Relaxed structures from a DFT study of TiCl4 adsorbed on chlorinated monoclinic HfO2(-111), with 2.3 terminal Cl and 6.9 bridging Cl per nm²

They can include metastable forms and reference structures, such as a clean host or a free molecule. Learned potentials proposed many of the starting structures, and made any amorphous part.

A slab (Cl28Hf36O60Ti), relaxed in r2SCAN+rVV10 with the first 42 atoms held:
125
Lattice="11.8704 0 0 -4.9449 11.0328 0 0 0 32" pbc="T T F"
Cl 4.511 2.11 5
Cl -1.092 5.788 5.001
Cl 5.171 9.465 5
Cl -0.351 2.509 5.469
Cl 5.913 6.187 5.468
Cl 0.31 9.863 5.469
Cl 7.944 3.608 5.684
Cl 2.34 7.286 5.684
Cl -3.265 10.963 5.684
Cl 7.888 0.628 5.99
Cl 2.283 4.305 5.99
Cl -3.322 7.982 5.99
O 10.39 0.469 7.192
Hf 9.594 2.335 7.177
O 4.785 4.146 7.191
Hf 3.989 6.012 7.177
O -0.821 7.824 7.192
Hf -1.616 9.69 7.177
Hf 3.752 2.41 7.281
Hf -1.853 6.087 7.281
Hf 4.412 9.765 7.281
O 4.139 0.48 7.472
O -1.466 4.158 7.473
O 4.799 7.835 7.473
Hf 6.124 0.074 7.667
Hf 0.519 3.752 7.667
Hf 6.784 7.429 7.666
O 1.78 2.051 7.759
O 8.045 5.729 7.76
O 2.44 9.406 7.759
Hf 0.452 0.42 7.875
Hf 6.717 4.098 7.874
Hf 1.112 7.775 7.874
O 5.896 2.092 8.122
O 0.29 5.77 8.122
O 6.556 9.447 8.122
O -0.585 2.196 8.509
O 5.681 5.873 8.509
O 0.076 9.551 8.509
O 8.383 2.891 8.671
O 2.777 6.569 8.671
O -2.828 10.246 8.671
O 3.76 2.921 9.388
O -1.846 6.599 9.389
O 4.419 10.276 9.388
O 6.624 0.19 9.748
O 1.019 3.868 9.747
O 7.283 7.545 9.747
O 0.229 0.289 9.986
O 6.495 3.967 9.985
O 0.89 7.644 9.986
Hf 5.439 2.032 10.282
Hf -0.168 5.711 10.284
Hf 6.098 9.387 10.284
O 4.192 0.41 10.451
O -1.413 4.087 10.451
O 4.851 7.764 10.452
Hf -0.273 2.315 10.622
Hf 5.992 5.993 10.623
Hf 0.387 9.671 10.623
Hf 8.528 3.477 10.667
Hf 2.922 7.154 10.668
Hf -2.683 10.832 10.667
O 9.672 1.692 10.828
O 4.066 5.369 10.828
O -1.538 9.046 10.828
Hf 8.43 0.062 10.982
Hf 2.822 3.74 10.98
Hf -2.781 7.417 10.982
O 1.756 1.819 11.295
O 8.02 5.498 11.296
O 2.414 9.175 11.297
O 7.239 1.909 11.517
O 1.632 5.586 11.518
O -3.972 9.263 11.516
O 4.497 2.844 11.883
O -1.108 6.522 11.884
O 5.156 10.198 11.883
O -0.12 2.904 12.641
O 6.143 6.583 12.643
O 0.536 10.26 12.644
O 8.846 3.587 12.75
O 3.239 7.261 12.752
O -2.366 10.939 12.75
O 7.974 0.001 13.146
O 2.371 3.677 13.142
O -3.235 7.356 13.146
Hf 1.547 1.675 13.412
Hf 7.814 5.356 13.412
Hf 2.207 9.032 13.413
O 0.206 0.057 13.505
O 6.475 3.738 13.502
O 0.868 7.413 13.511
Hf 7.733 2.023 13.572
Hf 2.127 5.698 13.574
Hf -3.479 9.377 13.572
O 9.718 1.623 13.804
O 4.112 5.298 13.81
O -1.494 8.978 13.81
Hf 4.502 3.366 13.98
Hf -1.105 7.047 13.993
Hf 5.159 10.725 13.992
O 3.466 1.626 14.11
Hf -1.352 3.444 14.134
O -2.14 5.307 14.114
Hf 4.912 7.12 14.137
O 4.124 8.983 14.111
Hf -0.692 10.797 14.14
Cl 5.983 1.483 15.267
Cl 0.38 5.145 15.268
Cl 6.642 8.819 15.267
Cl 0.31 2.166 15.606
Cl 6.573 5.838 15.608
Cl 0.979 9.532 15.607
Cl 8.597 3.26 15.806
Cl 2.986 6.939 15.812
Cl -2.635 10.614 15.8
Cl 3.731 3.664 16.27
Cl -1.822 7.346 16.288
Cl 4.432 11.022 16.284
Cl 4.548 0.533 18.416
Cl 6.5 3.526 18.666
Ti 4.929 2.336 19.585
Cl 3.11 3.493 19.845
Cl 5.618 1.718 21.547

A slab (Cl28Hf36O60Ti), relaxed in r2SCAN+rVV10 with the first 42 atoms held:
125
Lattice="11.8704 0 0 -4.9449 11.0328 0 0 0 32" pbc="T T F"
Cl 4.511 2.11 5
Cl -1.092 5.788 5.001
Cl 5.171 9.465 5
Cl -0.351 2.509 5.469
Cl 5.913 6.187 5.468
Cl 0.31 9.863 5.469
Cl 7.944 3.608 5.684
Cl 2.34 7.286 5.684
Cl -3.265 10.963 5.684
Cl 7.888 0.628 5.99
Cl 2.283 4.305 5.99
Cl -3.322 7.982 5.99
O 10.39 0.469 7.192
Hf 9.594 2.335 7.177
O 4.785 4.146 7.191
Hf 3.989 6.012 7.177
O -0.821 7.824 7.192
Hf -1.616 9.69 7.177
Hf 3.752 2.41 7.281
Hf -1.853 6.087 7.281
Hf 4.412 9.765 7.281
O 4.139 0.48 7.472
O -1.466 4.158 7.473
O 4.799 7.835 7.473
Hf 6.124 0.074 7.667
Hf 0.519 3.752 7.667
Hf 6.784 7.429 7.666
O 1.78 2.051 7.759
O 8.045 5.729 7.76
O 2.44 9.406 7.759
Hf 0.452 0.42 7.875
Hf 6.717 4.098 7.874
Hf 1.112 7.775 7.874
O 5.896 2.092 8.122
O 0.29 5.77 8.122
O 6.556 9.447 8.122
O -0.585 2.196 8.509
O 5.681 5.873 8.509
O 0.076 9.551 8.509
O 8.383 2.891 8.671
O 2.777 6.569 8.671
O -2.828 10.246 8.671
O 3.76 2.921 9.389
O -1.846 6.598 9.389
O 4.42 10.276 9.388
O 6.624 0.19 9.748
O 1.019 3.868 9.748
O 7.284 7.545 9.747
O 0.229 0.289 9.986
O 6.495 3.967 9.986
O 0.89 7.644 9.986
Hf 5.438 2.033 10.285
Hf -0.167 5.71 10.284
Hf 6.099 9.387 10.283
O 4.192 0.409 10.45
O -1.413 4.087 10.451
O 4.851 7.764 10.451
Hf -0.272 2.315 10.623
Hf 5.993 5.992 10.623
Hf 0.387 9.67 10.622
Hf 8.528 3.477 10.667
Hf 2.923 7.153 10.667
Hf -2.682 10.832 10.667
O 9.672 1.691 10.829
O 4.067 5.368 10.829
O -1.538 9.046 10.828
Hf 8.43 0.062 10.98
Hf 2.825 3.738 10.984
Hf -2.78 7.416 10.982
O 1.755 1.819 11.296
O 8.02 5.497 11.296
O 2.415 9.174 11.295
O 7.239 1.909 11.517
O 1.633 5.584 11.519
O -3.972 9.263 11.515
O 4.497 2.842 11.886
O -1.108 6.521 11.884
O 5.156 10.197 11.882
O -0.121 2.904 12.642
O 6.141 6.58 12.644
O 0.537 10.261 12.642
O -2.364 10.941 12.749
O 8.845 3.586 12.751
O 3.24 7.261 12.752
O 7.976 0 13.145
O 2.371 3.677 13.149
O -3.235 7.356 13.146
Hf 1.548 1.675 13.413
Hf 7.812 5.355 13.413
Hf 2.208 9.032 13.41
O 0.206 0.058 13.502
O 6.473 3.735 13.511
O 0.868 7.412 13.509
Hf 7.732 2.022 13.571
Hf 2.126 5.699 13.573
Hf -3.479 9.378 13.57
O 9.717 1.623 13.808
O 4.11 5.298 13.814
O -1.494 8.977 13.808
Hf 4.501 3.368 13.997
Hf -1.105 7.047 13.993
Hf 5.159 10.724 13.988
O 3.465 1.627 14.118
Hf -1.353 3.444 14.136
O -2.141 5.307 14.115
Hf 4.911 7.12 14.139
O 4.122 8.983 14.114
Hf -0.692 10.797 14.138
Cl 5.99 1.465 15.269
Cl 0.381 5.145 15.269
Cl 6.642 8.82 15.263
Cl 0.312 2.168 15.606
Cl 6.58 5.844 15.608
Cl 0.975 9.52 15.6
Cl 8.594 3.261 15.808
Cl 2.987 6.937 15.817
Cl -2.64 10.612 15.795
Cl 3.792 3.659 16.296
Cl -1.817 7.348 16.29
Cl 4.446 11.02 16.285
Cl 4.426 0.282 18.475
Cl 7.562 1.83 18.934
Cl 2.376 9.314 18.981
Ti 6.332 0.14 19.517
Cl 5.989 0.191 21.66

A slab (Cl28Hf36O60Ti), relaxed in r2SCAN+rVV10 with the first 42 atoms held:
125
Lattice="11.8704 0 0 -4.9449 11.0328 0 0 0 32" pbc="T T F"
Cl 4.511 2.11 5
Cl -1.092 5.788 5.001
Cl 5.171 9.465 5
Cl -0.351 2.509 5.469
Cl 5.913 6.187 5.468
Cl 0.31 9.863 5.469
Cl 7.944 3.608 5.684
Cl 2.34 7.286 5.684
Cl -3.265 10.963 5.684
Cl 7.888 0.628 5.99
Cl 2.283 4.305 5.99
Cl -3.322 7.982 5.99
O 10.39 0.469 7.192
Hf 9.594 2.335 7.177
O 4.785 4.146 7.191
Hf 3.989 6.012 7.177
O -0.821 7.824 7.192
Hf -1.616 9.69 7.177
Hf 3.752 2.41 7.281
Hf -1.853 6.087 7.281
Hf 4.412 9.765 7.281
O 4.139 0.48 7.472
O -1.466 4.158 7.473
O 4.799 7.835 7.473
Hf 6.124 0.074 7.667
Hf 0.519 3.752 7.667
Hf 6.784 7.429 7.666
O 1.78 2.051 7.759
O 8.045 5.729 7.76
O 2.44 9.406 7.759
Hf 0.452 0.42 7.875
Hf 6.717 4.098 7.874
Hf 1.112 7.775 7.874
O 5.896 2.092 8.122
O 0.29 5.77 8.122
O 6.556 9.447 8.122
O -0.585 2.196 8.509
O 5.681 5.873 8.509
O 0.076 9.551 8.509
O 8.383 2.891 8.671
O 2.777 6.569 8.671
O -2.828 10.246 8.671
O 3.759 2.921 9.388
O -1.845 6.598 9.389
O 4.42 10.276 9.389
O 6.624 0.189 9.748
O 1.019 3.868 9.747
O 7.284 7.545 9.747
O 0.229 0.289 9.986
O 6.495 3.966 9.985
O 0.89 7.644 9.986
Hf 5.438 2.032 10.284
Hf -0.166 5.71 10.283
Hf 6.098 9.387 10.284
O 4.191 0.409 10.452
O -1.413 4.087 10.452
O 4.852 7.764 10.451
Hf -0.273 2.315 10.623
Hf 5.993 5.992 10.622
Hf 0.387 9.67 10.623
Hf 8.528 3.476 10.667
Hf 2.923 7.155 10.667
Hf -2.683 10.831 10.668
O 9.673 1.691 10.828
O 4.067 5.369 10.827
O -1.538 9.046 10.828
Hf 8.429 0.061 10.982
Hf 2.825 3.739 10.982
Hf -2.783 7.417 10.98
O 1.755 1.819 11.296
O 8.021 5.496 11.295
O 2.415 9.175 11.296
O 7.238 1.907 11.515
O 1.633 5.586 11.517
O -3.973 9.263 11.518
O 4.496 2.843 11.883
O -1.107 6.522 11.883
O 5.157 10.199 11.884
O -0.124 2.905 12.643
O 6.145 6.581 12.641
O 0.537 10.259 12.643
O 8.844 3.583 12.75
O 3.241 7.264 12.75
O -2.366 10.938 12.752
O 7.975 0.001 13.146
O 2.37 3.678 13.146
O -3.234 7.354 13.143
Hf 1.548 1.677 13.412
Hf 7.813 5.352 13.413
Hf 2.209 9.033 13.412
O 0.208 0.057 13.51
O 6.471 3.734 13.505
O 0.87 7.415 13.503
Hf 7.731 2.022 13.572
Hf 2.128 5.7 13.572
Hf -3.478 9.375 13.573
O 9.717 1.622 13.809
O 4.113 5.3 13.804
O -1.493 8.975 13.81
Hf 4.499 3.369 13.992
Hf -1.103 7.043 13.982
Hf 5.161 10.724 13.993
O 3.464 1.627 14.111
Hf -1.352 3.441 14.139
O -2.139 5.303 14.11
Hf 4.913 7.121 14.134
O 4.125 8.984 14.114
Hf -0.694 10.797 14.137
Cl 5.982 1.463 15.267
Cl 0.379 5.157 15.267
Cl 6.645 8.822 15.268
Cl 0.32 2.174 15.605
Cl 6.576 5.843 15.606
Cl 0.968 9.514 15.609
Cl 8.574 3.259 15.798
Cl 2.992 6.937 15.806
Cl -2.619 10.615 15.812
Cl 3.773 3.666 16.284
Cl -1.867 7.338 16.273
Cl 4.445 11.024 16.289
Cl -1.03 4.099 18.404
Cl 0.903 7.095 18.683
Ti -0.658 5.888 19.596
Cl -2.484 7.032 19.858
Cl 0.032 5.255 21.553
